Relaxed structures from a DFT study of these cases:
- Al on Ga's site near the interface of amorphous SiO2 on amorphous InGaZnO4 (model 2)
- Al on Ga's site with added H near the interface of amorphous SiO2 on amorphous InGaZnO4 (model 2)

They can include metastable forms and reference structures, such as a clean host or a free molecule. Learned potentials proposed many of the starting structures, and made any amorphous part.

A periodic cell (Ga20HIn20O150Si35Zn20, charge +1), relaxed in HSE06:
246
Lattice="11 0 0 0 11 0 0 0 26.7144" pbc="T T T"
In 8.312 5.631 0.029
Zn 8.933 1.132 0.138
O 6.884 1.359 0.131
In 10.974 8.984 0.05
O 3.534 9.079 0.134
O 7.222 3.841 0.536
Zn 10.65 3.481 0.659
O 6.736 6.845 0.724
Zn 5.791 0.045 0.912
O 6.754 9.399 0.925
O 9.648 10.497 0.863
Ga 2.514 10.523 1.11
Zn 2.702 7.573 1.231
O 9.815 7.849 1.392
Zn 2.28 2.608 1.719
O 4.013 6.276 1.728
O 4.157 0.071 1.839
O 9.471 2.311 1.76
O 1.448 9.191 1.821
O 9.055 5.307 2.037
O 0.907 4.057 2.079
O 1.467 0.9 2.192
In 8.498 9.23 2.235
Zn 10.472 0.636 2.28
Zn 10.777 6.465 2.279
In 7.938 3.428 2.614
In 5.782 6.688 2.588
O 1.545 6.826 2.925
O 3.456 3.349 2.99
In 2.933 5.306 3.257
O 6.598 2.087 3.444
O 7.504 7.678 3.443
Ga 4.563 10.314 3.523
O 9 10.854 3.479
O 6.823 5.114 3.646
Ga 1.629 8.569 3.636
O 3.528 8.813 3.747
Ga 8.549 6.015 3.77
O 6.376 10.266 3.773
Zn 4.778 2.447 4.031
In 0.205 3.624 3.96
Zn 1.881 0.713 4.122
O 9.229 3.999 4.367
O 4.508 6.333 4.428
O 10.141 6.657 4.389
O 3.805 0.667 4.537
Ga 7.356 0.738 4.458
O 0.874 9.997 4.587
O 0.541 1.854 4.908
Zn 6.915 8.722 5.107
O 1.655 4.736 5.152
Zn 9.966 10.838 5.213
Ga 5.817 5.208 5.316
O 1.808 7.819 5.542
Ga 3.75 7.783 5.468
O 4.629 3.753 5.58
O 8.677 1.322 5.657
O 5.076 9.074 5.967
O 8.453 9.532 6.013
In 0.266 6.386 6.145
O 6.689 6.766 6.136
Ga 2.894 3.781 6.234
O 6.192 1.01 6.271
In 9.055 3.273 6.392
O 7.104 4.261 6.393
Ga 1.144 9.501 6.464
In 4.307 0.151 6.562
O 2.69 1.956 6.681
Ga 0.853 1.642 6.88
O 0.065 10.991 6.907
O 3.963 6.76 7.046
O 9.585 5.345 7.089
Zn 7.874 0.477 7.34
Zn 6.185 2.764 7.282
Ga 7.785 5.822 7.323
O 2.734 9.9 7.292
O 10.893 3.083 7.42
O 10.893 8.369 7.434
Zn 5.6 7.765 7.481
Ga 9.07 8.86 7.579
O 2.824 4.245 7.993
O 8.072 2.344 8.133
O 1.052 6.171 8.202
O 8.238 7.423 8.341
Ga 2.972 6.074 8.415
O 4.427 0.602 8.643
Zn 3.297 2.449 8.731
Zn 0.026 4.555 8.676
O 8.382 10.164 8.734
O 1.447 1.35 9.049
O 5.4 3.112 9.003
H 1.348 0.383 9.064
O 7.209 5.282 9.059
O 5.481 8.739 9.054
Ga 0.653 7.889 9.22
In 3.628 9.668 9.195
O 2.557 7.779 9.571
Ga 8.566 2.774 9.83
O 4.223 5.863 9.818
Ga 8.716 6.239 9.826
Ga 5.661 4.704 9.902
O 0.546 9.719 9.95
Zn 9.788 10.602 10.031
O 9.489 4.448 10.148
O 10.299 7.211 10.244
O 9.862 1.542 10.275
In 5.265 1.413 10.421
In 7.008 8.981 10.362
Ga 0.591 2.007 10.573
O 3.571 2.588 10.732
O 1.004 3.795 10.817
O 7.308 2.213 11.099
O 3.461 10.528 11.07
Ga 3.7 7.077 11.189
O 7.854 7.146 11.192
O 6.082 10.69 11.288
O 8.698 9.759 11.511
Ga 2.718 3.878 11.628
O 5.901 4.764 11.74
In 1.55 10.091 11.748
Zn 10.543 4.664 11.938
O 5.288 7.901 11.906
O 0.908 1.091 12.109
O 2.975 5.641 12.221
In 9.622 7.965 12.275
O 2.677 8.235 12.308
In 7.607 0.448 12.428
Zn 6.893 3.416 12.698
O 10.748 6.314 12.82
In 6.669 6.423 12.783
In 4.348 9.648 12.794
Zn 1.442 7.005 13.185
O 0.267 9.084 13.261
O 2.604 3.38 13.396
O 6.165 1.845 13.489
O 10.338 3.453 13.617
O 8.079 4.726 13.552
O 8.142 7.575 13.837
O 2.41 10.473 13.8
O 8.949 0.669 13.859
In 0.953 2.093 13.898
O 5.578 10.484 14.178
In 3.454 5.037 14.255
O 5.257 6.193 14.402
Si 1.101 9.838 14.472
Si 9.171 4.081 14.593
Si 5.599 0.99 14.757
O 0.143 0.047 15.003
O 2.162 6.457 15.064
O 4.146 1.531 15.232
Si 9.501 10.949 15.157
O 8.31 2.998 15.437
Si 8.139 8.085 15.373
O 8.971 9.453 15.36
O 3.996 8.21 15.582
O 1.643 2.473 15.725
Si 5.272 7.217 15.696
O 1.395 8.856 15.708
O 9.848 4.999 15.763
O 6.567 8.138 15.783
O 6.586 1.139 16.042
Si 2.497 7.731 16.028
Si 3.161 2.403 16.146
O 3.87 3.974 16.152
O 9.165 0.753 16.504
Si 7.973 1.833 16.498
O 8.804 7.186 16.514
O 5.069 6.213 16.945
Si 9.384 5.809 17.093
Si 4.648 4.733 17.422
O 2.527 7.497 17.606
O 3.167 1.939 17.675
O 5.926 3.886 17.823
O 8.255 5.022 17.936
O 7.953 2.389 18.009
O 10.546 6.172 18.154
O 0.759 0.774 18.413
Si 7.387 3.801 18.519
O 3.648 4.809 18.656
Si 2.028 1.756 18.799
Si 2.57 7.903 19.172
O 1.412 3.168 19.276
O 9.874 9.773 19.252
O 2.982 9.44 19.421
Si 10.866 0.042 19.564
Si 10.852 6.539 19.709
O 1.133 7.511 19.766
O 2.905 1.056 19.97
O 3.651 7.037 19.978
O 7.316 3.821 20.123
Si 3.794 5.45 20.144
O 9.941 1.128 20.352
O 9.696 7.425 20.434
O 0.12 5.136 20.493
Si 2.567 10.575 20.509
Si 9.299 8.987 20.594
O 0.971 10.492 20.625
Si 1.26 3.991 20.66
O 5.245 5.246 20.743
O 2.646 4.752 21.027
O 7.711 9.05 20.959
Si 6.47 4.427 21.363
Si 9.408 0.584 21.789
O 0.995 2.879 21.804
O 9.831 9.974 21.827
O 7.79 0.535 21.902
O 3.212 10.42 21.952
O 7.36 5.439 22.214
Si 7.268 10.007 22.22
O 5.836 3.25 22.263
O 5.679 9.874 22.323
O 10.051 1.509 22.94
Si 4.409 10.587 22.996
Si 0.464 2.266 23.186
O 4.833 1.096 23.355
O 9.605 4.968 23.426
O 8.787 7.376 23.361
Si 8.241 5.853 23.494
Si 5.267 2.615 23.609
O 7.87 9.72 23.71
O 1.377 1.222 24.049
O 3.915 3.341 24.195
O 0.465 3.471 24.247
O 0.913 5.998 24.32
Si 8.875 8.632 24.375
O 3.915 9.898 24.362
Si 10.759 4.878 24.52
O 6.41 2.781 24.759
O 3.191 7.355 24.812
O 10.326 9.093 24.828
O 7.496 5.604 24.876
Si 2.045 6.373 25.406
Si 4.001 8.651 25.365
O 5.572 8.272 25.463
Si 1.173 1.289 25.665
Si 3.437 3.523 25.721
O 8.168 8.163 25.793
O 2.76 4.97 25.927
O 10.199 4.879 26.064
O 10.744 1.825 26.195
O 2.331 2.393 26.289
O 1.516 10.845 26.299
Si 6.309 2.834 26.376
Si 6.744 8.193 26.535
O 1.314 7.14 26.626
O 4.72 3.155 26.681

A periodic cell (Ga20HIn20O150Si35Zn20, charge +1), relaxed in HSE06:
246
Lattice="11 0 0 0 11 0 0 0 26.7144" pbc="T T T"
In 8.353 5.677 0.04
O 6.963 1.393 0.133
In 0.008 9.024 0.06
O 3.548 9.05 0.121
Zn 9.023 1.132 0.202
O 7.237 3.881 0.528
Zn 10.723 3.494 0.603
O 6.735 6.856 0.734
Zn 5.875 0.076 0.9
O 6.819 9.418 0.913
O 9.756 10.536 0.981
Ga 2.561 10.512 1.089
Zn 2.703 7.558 1.209
O 9.801 7.842 1.34
Zn 2.357 2.56 1.703
O 3.994 6.251 1.713
O 4.245 0.009 1.797
O 9.526 2.382 1.765
O 1.487 9.16 1.804
O 1 4.063 2.019
O 1.643 0.845 2.142
O 9.066 5.316 2.054
Zn 10.746 6.513 2.306
In 8.526 9.214 2.251
Zn 10.569 0.725 2.42
In 7.913 3.421 2.578
In 5.76 6.651 2.588
O 3.497 3.316 3.002
O 1.516 6.812 2.953
In 2.875 5.249 3.184
O 6.624 2.019 3.394
O 7.483 7.638 3.453
Ga 4.574 10.258 3.475
O 8.945 10.795 3.532
O 6.779 5.066 3.642
Ga 1.658 8.571 3.616
O 3.552 8.75 3.735
In 0.089 3.578 3.801
Ga 8.513 5.982 3.787
O 6.364 10.186 3.806
Zn 4.824 2.39 4.017
Zn 1.925 0.786 4.206
O 0.177 1.614 4.252
Ga 7.39 0.655 4.394
O 9.174 4.038 4.375
O 4.461 6.249 4.423
O 10.088 6.697 4.396
O 3.86 0.617 4.5
O 0.942 9.98 4.608
Zn 10.087 0.072 5.148
O 1.549 4.619 5.092
Zn 6.905 8.679 5.131
Ga 5.763 5.143 5.322
Ga 3.738 7.702 5.454
O 4.591 3.652 5.598
O 1.808 7.761 5.561
O 8.615 1.316 5.654
In 0.279 6.297 6.05
O 5.023 9.005 5.999
Ga 2.793 3.593 6.115
O 6.658 6.725 6.14
O 8.329 9.566 6.131
O 6.145 0.976 6.293
O 2.391 1.787 6.32
In 9.013 3.225 6.373
O 7.068 4.231 6.411
Ga 1.133 9.463 6.442
In 4.291 0.079 6.521
O 0.011 10.944 6.918
O 3.964 6.663 7.045
O 9.586 5.298 7.081
Zn 7.819 0.381 7.285
Zn 6.143 2.712 7.277
Ga 7.77 5.794 7.317
O 2.691 9.908 7.314
Ga 0.876 1.484 7.372
O 10.863 2.995 7.372
Zn 5.566 7.726 7.492
O 10.911 8.332 7.464
Ga 9.088 8.861 7.606
O 2.807 4.049 7.891
O 8.046 2.296 8.144
O 1.088 6.053 8.172
Ga 2.986 5.858 8.331
O 8.271 7.388 8.325
O 4.406 0.643 8.621
Zn 10.909 4.505 8.578
O 8.349 10.122 8.808
Zn 3.285 2.422 8.863
O 5.405 3.122 9.017
O 1.558 1.343 9.104
O 7.187 5.303 9.073
Ga 0.685 7.708 9.132
O 5.443 8.713 9.066
In 3.618 9.708 9.19
H 0.887 10.548 9.373
O 2.505 7.838 9.593
Ga 8.557 2.783 9.819
O 4.121 5.788 9.816
Ga 8.718 6.261 9.825
Ga 5.646 4.712 9.909
O 0.473 9.874 9.951
O 9.494 4.476 10.126
Zn 9.624 10.725 10.141
O 9.919 1.615 10.23
O 10.313 7.282 10.234
In 7.008 8.996 10.332
In 5.324 1.436 10.4
Ga 0.669 2.025 10.554
O 3.646 2.611 10.828
O 1.041 3.813 10.883
O 7.333 2.202 11.12
O 3.452 10.538 11.076
Ga 3.638 7.098 11.151
O 7.864 7.176 11.192
O 6.066 10.687 11.273
O 8.666 9.779 11.585
Ga 2.748 3.905 11.674
O 5.9 4.79 11.739
In 1.57 10.149 11.805
Zn 10.568 4.679 11.932
O 5.251 7.891 11.881
O 0.902 1.123 12.128
O 2.974 5.679 12.251
In 9.609 7.988 12.307
O 2.652 8.265 12.312
In 7.506 0.411 12.54
Zn 6.915 3.439 12.679
O 10.744 6.341 12.811
In 6.654 6.448 12.776
In 4.356 9.643 12.784
Zn 1.445 7.011 13.195
O 0.263 9.131 13.26
O 2.62 3.414 13.444
O 6.143 1.91 13.514
O 10.332 3.488 13.62
O 8.072 4.755 13.554
O 8.118 7.599 13.849
O 2.422 10.482 13.836
O 8.94 0.7 13.871
In 0.946 2.144 13.906
O 5.631 10.536 14.123
In 3.469 5.072 14.285
O 5.264 6.231 14.413
Si 1.097 9.862 14.494
Si 9.163 4.112 14.594
Si 5.59 1.032 14.769
O 0.138 0.072 15.018
O 2.16 6.481 15.079
O 4.127 1.52 15.249
Si 9.497 10.977 15.167
O 8.311 3.026 15.443
Si 8.129 8.112 15.386
O 8.962 9.479 15.354
O 3.991 8.24 15.59
O 1.632 2.485 15.743
Si 5.268 7.247 15.712
O 1.377 8.868 15.721
O 9.845 5.035 15.757
O 6.559 8.174 15.807
O 6.581 1.168 16.049
Si 2.493 7.756 16.044
Si 3.152 2.416 16.157
O 3.875 3.98 16.164
O 9.156 0.774 16.516
Si 7.972 1.863 16.506
O 8.806 7.219 16.521
O 5.055 6.231 16.949
Si 9.389 5.839 17.095
Si 4.647 4.748 17.434
O 2.533 7.522 17.619
O 3.166 1.948 17.683
O 5.932 3.914 17.832
O 8.257 5.052 17.93
O 7.956 2.418 18.015
O 10.556 6.194 18.15
O 0.76 0.782 18.42
Si 7.395 3.833 18.525
O 3.647 4.822 18.667
Si 2.026 1.766 18.808
Si 2.576 7.918 19.189
O 1.412 3.181 19.275
O 9.882 9.777 19.253
O 2.99 9.453 19.438
Si 10.867 0.049 19.572
Si 10.858 6.55 19.711
O 1.139 7.521 19.776
O 2.905 1.071 19.977
O 3.658 7.046 19.989
O 7.338 3.861 20.126
Si 3.795 5.458 20.159
O 9.937 1.131 20.356
O 9.698 7.431 20.432
O 0.118 5.143 20.487
Si 2.57 10.591 20.522
Si 9.303 8.992 20.596
O 0.974 10.502 20.632
Si 1.257 3.998 20.662
O 5.245 5.247 20.756
O 2.641 4.761 21.034
O 7.715 9.052 20.954
Si 6.485 4.446 21.372
Si 9.408 0.586 21.795
O 0.988 2.882 21.797
O 9.834 9.976 21.828
O 7.79 0.532 21.906
O 3.216 10.443 21.964
O 7.361 5.465 22.227
Si 7.268 10.004 22.22
O 5.874 3.242 22.251
O 5.679 9.869 22.307
O 10.053 1.51 22.943
Si 4.423 10.59 22.999
Si 0.468 2.265 23.185
O 4.869 1.093 23.361
O 9.624 4.974 23.403
O 8.826 7.383 23.366
Si 8.265 5.863 23.499
Si 5.307 2.614 23.602
O 7.864 9.709 23.709
O 1.393 1.219 24.026
O 3.958 3.35 24.174
O 0.472 3.472 24.242
O 0.944 5.995 24.288
Si 8.886 8.641 24.381
O 3.932 9.893 24.358
Si 10.779 4.888 24.499
O 6.453 2.784 24.746
O 3.228 7.339 24.791
O 10.318 9.144 24.848
O 7.533 5.606 24.884
Si 2.07 6.367 25.383
Si 4.024 8.64 25.354
O 5.6 8.285 25.461
Si 1.216 1.266 25.649
Si 3.471 3.517 25.7
O 8.183 8.143 25.789
O 2.78 4.958 25.905
O 10.223 4.901 26.044
O 10.798 1.818 26.193
O 2.381 2.37 26.25
O 1.553 10.812 26.259
Si 6.355 2.852 26.362
Si 6.764 8.2 26.542
O 1.329 7.137 26.594
O 4.758 3.152 26.66

A periodic cell (Ga20HIn20O150Si35Zn20, charge -1), relaxed in HSE06:
246
Lattice="11 0 0 0 11 0 0 0 26.7144" pbc="T T T"
In 8.337 5.734 0.044
O 6.949 1.43 0.125
In 0.006 9.083 0.068
O 3.526 9.114 0.119
Zn 9.005 1.179 0.218
O 7.221 3.927 0.498
Zn 10.688 3.545 0.613
O 6.704 6.911 0.709
O 6.831 9.486 0.891
Zn 5.892 0.145 0.994
O 9.757 10.588 0.976
Ga 2.54 10.582 1.123
Zn 2.672 7.626 1.235
O 9.774 7.889 1.297
O 9.482 2.43 1.743
O 3.978 6.319 1.681
O 4.226 0.075 1.809
Zn 2.322 2.61 1.753
O 1.466 9.222 1.815
O 0.964 4.103 2.008
O 9.043 5.364 2.025
O 1.629 0.899 2.168
Zn 10.724 6.581 2.299
In 8.523 9.269 2.257
Zn 10.546 0.776 2.451
In 7.878 3.47 2.578
In 5.731 6.713 2.585
O 3.555 3.419 2.899
O 1.508 6.883 2.923
In 2.877 5.322 3.193
O 6.589 2.06 3.375
O 7.473 7.695 3.4
Ga 4.553 10.343 3.499
O 8.913 10.863 3.518
O 6.746 5.112 3.604
Ga 1.643 8.644 3.654
In 0.062 3.637 3.806
Ga 8.474 6.025 3.781
O 3.538 8.84 3.75
O 6.352 10.255 3.757
Zn 4.787 2.464 4.013
O 0.119 1.671 4.214
Zn 1.884 0.869 4.345
O 9.137 4.118 4.342
O 10.062 6.794 4.296
Ga 7.349 0.722 4.433
O 4.443 6.343 4.392
O 3.854 0.689 4.543
O 0.871 10.048 4.628
O 1.542 4.692 5.007
Zn 6.936 8.722 5.097
Zn 10.043 0.103 5.167
Ga 5.732 5.216 5.321
O 4.531 3.748 5.529
O 1.798 7.847 5.502
Ga 3.75 7.8 5.484
O 8.62 1.418 5.633
In 0.264 6.402 5.925
O 6.705 6.76 6.003
O 5.114 9.062 5.981
Ga 2.762 3.711 6.123
O 8.369 9.654 6.067
O 2.26 1.93 6.216
O 6.187 1.004 6.258
In 8.955 3.331 6.376
O 7.003 4.27 6.429
In 4.364 0.054 6.541
Ga 1.061 9.529 6.494
O 0.007 0.054 6.932
O 9.501 5.43 6.92
O 4.086 6.743 7.01
O 2.734 9.846 7.16
Zn 7.893 0.449 7.307
Zn 6.185 2.713 7.307
Ga 7.739 5.913 7.317
Ga 0.838 1.612 7.39
O 10.802 3.128 7.361
Zn 5.664 7.845 7.533
O 10.797 8.406 7.524
Ga 8.961 8.88 7.601
O 1.175 6.178 7.799
O 2.866 4.197 7.878
O 8.071 2.29 8.165
Ga 3.021 6.051 8.313
O 7.854 7.584 8.282
Zn 10.957 4.73 8.375
O 4.328 0.628 8.585
O 8.304 10.157 8.815
Zn 3.347 2.593 8.876
O 1.613 1.646 9.048
O 5.416 3.017 9.022
O 7.213 5.21 9.015
Ga 0.512 7.547 9.182
O 5.212 8.734 9.15
In 3.368 9.773 9.195
O 10.36 6.116 9.623
O 2.423 7.54 9.554
H 1.572 10.153 9.674
O 4.264 5.788 9.76
Ga 8.512 2.456 9.924
Ga 5.659 4.597 9.91
Ga 8.626 5.732 10.071
O 9.948 1.322 10.163
Zn 9.692 10.409 10.175
In 6.935 8.845 10.297
In 5.137 1.228 10.476
Ga 0.633 1.94 10.543
O 10.873 8.805 10.527
O 3.727 2.741 10.845
O 9.027 4.044 10.773
O 0.958 3.698 11.034
O 7.21 1.911 11.14
Ga 3.749 7.042 11.082
O 8.023 7.059 11.181
O 3.513 10.718 11.15
O 6.012 10.504 11.329
O 8.525 9.683 11.639
In 1.541 10.004 11.617
Ga 2.675 3.881 11.707
O 6.047 4.732 11.712
O 5.366 7.793 11.886
Zn 10.485 4.55 12.048
O 0.876 0.982 12.097
O 3.017 5.66 12.23
O 2.771 8.275 12.185
In 9.686 8.026 12.265
In 7.443 0.263 12.587
Zn 7.047 3.335 12.59
O 10.818 6.338 12.601
In 4.413 9.652 12.714
In 6.761 6.376 12.785
Zn 1.494 7.04 13.073
O 0.384 9.001 13.329
O 2.636 3.392 13.485
O 6.211 1.915 13.608
O 10.375 3.373 13.744
O 8.102 4.652 13.658
O 2.481 10.473 13.792
O 8.888 0.599 13.931
In 1.013 2.021 13.87
O 8.227 7.51 13.867
O 5.679 10.51 14.139
In 3.502 5.078 14.248
O 5.316 6.192 14.412
Si 1.189 9.846 14.475
Si 9.194 4.003 14.68
Si 5.65 0.996 14.807
O 0.171 0.033 14.976
O 2.201 6.52 15.024
Si 9.539 10.899 15.186
O 4.183 1.472 15.301
Si 8.204 8.034 15.391
O 9.075 9.377 15.407
O 8.358 2.948 15.574
O 4.071 8.207 15.628
O 1.669 2.395 15.732
Si 5.34 7.206 15.704
O 9.894 4.962 15.815
O 6.628 8.138 15.786
O 1.495 8.934 15.773
Si 2.553 7.758 16.025
O 6.615 1.067 16.122
Si 3.187 2.394 16.144
O 3.907 3.966 16.149
O 9.205 0.667 16.565
Si 8.009 1.746 16.575
O 8.8 7.13 16.571
O 5.156 6.186 16.951
Si 9.414 5.763 17.133
Si 4.7 4.711 17.413
O 2.566 7.468 17.603
O 3.196 1.987 17.696
O 5.96 3.847 17.847
O 8.31 4.946 17.98
O 7.961 2.3 18.093
O 10.571 6.159 18.191
O 0.776 0.8 18.405
Si 7.418 3.739 18.55
O 3.692 4.82 18.644
Si 2.042 1.785 18.792
Si 2.599 7.91 19.155
O 9.884 9.791 19.248
O 1.42 3.195 19.277
O 3.013 9.451 19.397
Si 10.883 0.057 19.548
Si 10.886 6.559 19.729
O 1.159 7.542 19.759
O 2.909 1.073 19.965
O 3.67 7.048 19.982
Si 3.836 5.462 20.128
O 7.348 3.802 20.155
O 9.97 1.148 20.341
O 9.73 7.451 20.45
O 0.173 5.171 20.531
Si 2.585 10.584 20.485
Si 9.322 9.011 20.598
O 0.99 10.484 20.595
Si 1.299 4.008 20.669
O 5.296 5.279 20.713
O 2.702 4.749 21.018
O 7.733 9.073 20.956
Si 6.499 4.452 21.367
Si 9.427 0.614 21.777
O 1.028 2.889 21.798
O 9.853 10.006 21.822
O 7.807 0.561 21.872
O 3.231 10.43 21.926
O 7.381 5.474 22.212
Si 7.281 10.038 22.211
O 5.836 3.285 22.254
O 5.692 9.905 22.301
O 10.058 1.552 22.921
Si 4.418 10.613 22.982
Si 0.476 2.297 23.186
O 4.844 1.125 23.324
O 8.806 7.429 23.346
O 9.645 5.032 23.384
Si 8.272 5.899 23.488
Si 5.276 2.643 23.602
O 7.881 9.764 23.697
O 1.382 1.246 24.034
O 3.928 3.375 24.173
O 0.475 3.518 24.22
O 0.956 6.037 24.283
O 3.909 9.929 24.336
Si 8.884 8.677 24.377
Si 10.786 4.934 24.495
O 6.432 2.803 24.732
O 3.232 7.384 24.795
O 10.32 9.166 24.84
O 7.541 5.635 24.869
Si 2.072 6.415 25.392
Si 4.011 8.697 25.364
O 5.591 8.364 25.45
Si 1.198 1.312 25.661
Si 3.451 3.551 25.707
O 8.162 8.181 25.765
O 2.776 5.001 25.899
O 10.214 4.945 26.026
O 10.773 1.872 26.171
O 2.359 2.414 26.242
O 1.535 10.861 26.272
Si 6.343 2.886 26.353
Si 6.753 8.263 26.537
O 4.747 3.184 26.643
O 1.323 7.193 26.585

A periodic cell (Ga20HIn20O150Si35Zn20, charge -1), relaxed in HSE06:
246
Lattice="11 0 0 0 11 0 0 0 26.7144" pbc="T T T"
O 6.929 1.328 0.067
In 0.03 9.04 0.086
O 3.57 9.104 0.118
Zn 8.987 1.083 0.157
O 7.17 3.83 0.482
Zn 10.624 3.482 0.602
O 6.742 6.858 0.699
O 6.872 9.416 0.931
Zn 5.898 0.053 0.984
O 9.762 10.538 0.984
Ga 2.552 10.606 1.084
Zn 2.762 7.618 1.233
O 9.861 7.838 1.369
O 9.427 2.332 1.668
Zn 2.24 2.692 1.74
O 4.05 6.27 1.678
O 4.225 0.099 1.783
O 1.487 9.246 1.765
O 9 5.236 1.942
O 0.862 4.181 1.985
O 1.601 0.942 2.091
Zn 10.877 6.404 2.122
In 8.598 9.227 2.292
Zn 10.546 0.809 2.423
In 7.86 3.363 2.563
In 5.793 6.689 2.578
O 3.493 3.408 2.935
O 1.609 6.902 2.859
In 2.94 5.347 3.236
O 6.571 1.984 3.383
O 7.579 7.622 3.445
Ga 4.559 10.339 3.469
O 6.75 5.078 3.607
Ga 1.704 8.667 3.582
O 3.606 8.795 3.607
O 8.963 10.822 3.582
Ga 8.535 5.9 3.683
O 6.361 10.218 3.721
In 0.041 3.839 3.877
Zn 4.789 2.462 4
O 10.286 6.262 4.129
Zn 1.903 0.918 4.204
O 0.182 1.813 4.188
O 9.037 3.951 4.331
O 4.514 6.342 4.402
O 3.833 0.697 4.482
Ga 7.336 0.664 4.488
O 1.001 10.125 4.537
Zn 6.834 8.701 5.048
Zn 10.152 0.282 5.115
O 1.632 4.703 5.056
Ga 5.779 5.204 5.327
Ga 3.748 7.779 5.43
O 1.874 7.866 5.414
O 4.568 3.739 5.561
O 8.605 1.367 5.683
In 0.268 6.501 5.95
O 4.985 9.099 5.93
O 6.698 6.796 6.097
O 6.099 1.046 6.234
Ga 2.792 3.684 6.155
O 7.936 9.694 6.249
O 2.372 1.88 6.346
In 9.001 3.266 6.42
O 7.05 4.281 6.427
Ga 1.027 9.522 6.383
In 4.232 0.147 6.518
O 10.494 8.4 6.479
O 0.006 0.066 6.883
O 9.574 5.338 6.936
O 4.062 6.736 7.002
O 2.642 9.907 7.249
Zn 7.798 0.399 7.342
Zn 6.148 2.743 7.263
Ga 7.803 5.882 7.293
Zn 5.626 7.857 7.436
Ga 0.871 1.567 7.45
O 10.846 3.099 7.482
Ga 8.999 8.859 7.471
O 2.802 4.169 7.925
O 1.23 6.323 7.862
O 8.02 2.252 8.181
Ga 3.042 6.018 8.31
Zn 0.03 4.805 8.418
O 8.328 7.395 8.364
H 0.44 8.98 8.49
O 4.37 0.626 8.609
O 8.425 10.058 8.846
Zn 3.278 2.537 8.909
O 5.387 3.102 8.998
O 7.177 5.314 9.003
O 5.417 8.78 9.036
O 1.613 1.445 9.131
In 3.511 9.692 9.144
Ga 0.67 7.686 9.338
O 2.566 7.726 9.708
O 4.201 5.796 9.787
O 10.566 6.246 9.783
Ga 8.572 2.574 9.895
Ga 5.674 4.693 9.88
Ga 8.706 6.019 9.87
O 9.944 1.384 10.217
Zn 9.714 10.465 10.237
In 6.994 8.93 10.323
In 5.301 1.383 10.362
O 9.118 4.223 10.537
Ga 0.648 1.937 10.593
O 10.991 9.036 10.848
O 3.7 2.62 10.875
O 1.015 3.701 11.021
O 3.281 10.468 11.035
O 7.274 2.013 11.143
Ga 3.707 7.053 11.176
O 8.062 7.148 11.185
O 5.912 10.623 11.313
Ga 2.73 3.85 11.732
O 6.008 4.781 11.699
O 8.468 9.757 11.69
O 5.372 7.849 11.829
Zn 10.514 4.688 11.879
In 1.498 10 11.924
O 0.872 1.024 12.177
O 3.036 5.626 12.248
In 9.675 8.101 12.368
O 2.795 8.213 12.444
In 7.406 0.342 12.601
Zn 6.994 3.398 12.603
O 10.79 6.386 12.684
In 4.399 9.657 12.681
In 6.77 6.419 12.751
Zn 1.418 7.09 13.28
O 2.648 3.41 13.523
O 6.175 1.952 13.586
O 8.054 4.714 13.636
O 0.35 8.952 13.617
O 10.337 3.458 13.676
O 8.899 0.618 13.926
In 0.954 2.129 13.904
O 8.195 7.562 13.891
O 2.433 10.496 13.896
O 5.628 10.555 14.113
In 3.486 5.131 14.269
O 5.304 6.259 14.397
Si 9.169 4.063 14.635
Si 1.179 9.882 14.677
Si 5.594 1.041 14.789
O 0.151 0.083 15.092
O 2.19 6.551 15.133
Si 9.513 10.939 15.213
O 4.131 1.521 15.273
Si 8.187 8.076 15.42
O 9.038 9.425 15.442
O 8.336 2.985 15.519
Si 5.339 7.237 15.715
O 4.076 8.241 15.687
O 1.623 2.469 15.767
O 9.863 4.998 15.793
O 6.619 8.176 15.825
O 1.552 9.011 15.981
O 6.568 1.13 16.093
Si 3.152 2.439 16.145
Si 2.579 7.784 16.13
O 3.883 4.002 16.167
Si 7.968 1.806 16.542
O 9.144 0.713 16.574
O 8.811 7.171 16.582
O 5.169 6.196 16.946
Si 9.402 5.788 17.125
Si 4.678 4.743 17.431
O 3.188 1.982 17.684
O 2.631 7.423 17.687
O 5.926 3.869 17.874
O 8.277 4.989 17.963
O 7.939 2.351 18.06
O 10.569 6.149 18.186
O 0.772 0.789 18.406
Si 7.398 3.777 18.543
O 3.671 4.87 18.661
Si 2.039 1.776 18.786
Si 2.602 7.903 19.225
O 9.891 9.771 19.248
O 1.42 3.19 19.261
O 3.014 9.446 19.427
Si 10.878 0.048 19.549
Si 10.88 6.549 19.727
O 1.137 7.552 19.773
O 2.911 1.071 19.961
O 7.362 3.812 20.146
O 3.638 7.047 20.1
Si 3.825 5.457 20.167
O 9.947 1.132 20.332
O 9.715 7.43 20.445
O 0.181 5.162 20.523
Si 2.581 10.589 20.5
Si 9.32 8.993 20.596
O 0.986 10.496 20.607
Si 1.295 3.989 20.661
O 5.298 5.268 20.715
O 2.703 4.704 21.039
O 7.733 9.05 20.957
Si 6.511 4.452 21.361
Si 9.413 0.599 21.773
O 1.003 2.858 21.77
O 9.849 9.992 21.819
O 7.795 0.536 21.878
O 3.227 10.419 21.937
O 5.856 3.282 22.246
O 7.405 5.485 22.178
Si 7.285 10.009 22.22
O 5.697 9.867 22.306
O 10.039 1.542 22.914
Si 4.428 10.588 22.978
Si 0.466 2.276 23.166
O 4.849 1.106 23.285
O 8.837 7.417 23.345
O 9.661 5.022 23.369
Si 8.29 5.891 23.462
Si 5.277 2.621 23.576
O 7.896 9.738 23.704
O 1.375 1.22 24
O 3.925 3.344 24.146
O 0.488 3.501 24.195
O 0.972 6.017 24.301
O 3.941 9.906 24.34
Si 8.912 8.659 24.384
Si 10.799 4.913 24.486
O 6.428 2.759 24.71
O 7.521 5.608 24.818
O 3.256 7.363 24.807
O 10.345 9.153 24.853
Si 2.101 6.385 25.403
Si 4.048 8.672 25.367
O 5.63 8.339 25.461
Si 1.183 1.283 25.627
Si 3.442 3.505 25.681
O 8.203 8.148 25.773
O 2.813 4.972 25.891
O 10.203 4.903 26.006
O 10.744 1.819 26.122
O 2.312 2.412 26.212
O 1.556 10.841 26.23
Si 6.313 2.784 26.328
Si 6.796 8.22 26.545
O 4.719 3.08 26.616
O 1.362 7.144 26.615
In 8.281 5.6 26.708
